Relaxed structures: KPbSb

In KPbSb, every K atom was replaced by Na or Cs. Each began in the structure of KPbSb, and the atoms and the lattice relaxed within its symmetry.

KPbSb (P63mc), relaxed in PBEsol (our DFT code):
{"group": "P6_3mc", "cell": {"a": 4.529, "c": 12.584}, "sites": [["K", "2b", "1/3", "2/3", 0.0012], ["Pb", "2a", 0, 0, 0.2071], ["Sb", "2b", "1/3", "2/3", 0.3219]]}

KPbSb (P63mc), relaxed in AM05 (Quantum ESPRESSO):
{"group": "P6_3mc", "cell": {"a": 4.544, "c": 12.708}, "sites": [["K", "2b", "1/3", "2/3", 0.0006], ["Pb", "2a", 0, 0, 0.2082], ["Sb", "2b", "1/3", "2/3", 0.3214]]}

KPbSb (P63mc), relaxed in LAK (VASP):
{"group": "P6_3mc", "cell": {"a": 4.71, "c": 12.633}, "sites": [["K", "2b", "1/3", "2/3", 0.0007], ["Pb", "2a", 0, 0, 0.2071], ["Sb", "2b", "1/3", "2/3", 0.3224]]}

KPbSb (P63mc), relaxed in LDA (CP2K):
{"group": "P6_3mc", "cell": {"a": 4.43, "c": 12.334}, "sites": [["K", "2b", "1/3", "2/3", 0.003], ["Pb", "2a", 0, 0, 0.2057], ["Sb", "2b", "1/3", "2/3", 0.3216]]}

NaPbSb (P63mc), relaxed in PBEsol (our DFT code):
{"group": "P6_3mc", "cell": {"a": 4.581, "c": 10.423}, "sites": [["Na", "2b", "1/3", "2/3", 0.9979], ["Pb", "2a", 0, 0, 0.1962], ["Sb", "2b", "1/3", "2/3", 0.3361]]}

NaPbSb (P63mc), relaxed in AM05 (Quantum ESPRESSO):
{"group": "P6_3mc", "cell": {"a": 4.569, "c": 10.703}, "sites": [["Na", "2b", "1/3", "2/3", 0.9977], ["Pb", "2a", 0, 0, 0.1981], ["Sb", "2b", "1/3", "2/3", 0.3344]]}

CsPbSb (P63mc), relaxed in AM05 (Quantum ESPRESSO):
{"group": "P6_3mc", "cell": {"a": 4.639, "c": 13.813}, "sites": [["Cs", "2b", "1/3", "2/3", 0], ["Pb", "2a", 0, 0, 0.2148], ["Sb", "2b", "1/3", "2/3", 0.3154]]}

CsPbSb (P63mc), relaxed in LAK (VASP):
{"group": "P6_3mc", "cell": {"a": 4.798, "c": 14.072}, "sites": [["Cs", "2b", "1/3", "2/3", 0.0015], ["Pb", "2a", 0, 0, 0.2142], ["Sb", "2b", "1/3", "2/3", 0.3145]]}

CsPbSb (P63mc), relaxed in LDA (CP2K):
{"group": "P6_3mc", "cell": {"a": 4.518, "c": 13.525}, "sites": [["Cs", "2b", "1/3", "2/3", 0.0034], ["Pb", "2a", 0, 0, 0.2124], ["Sb", "2b", "1/3", "2/3", 0.3144]]}
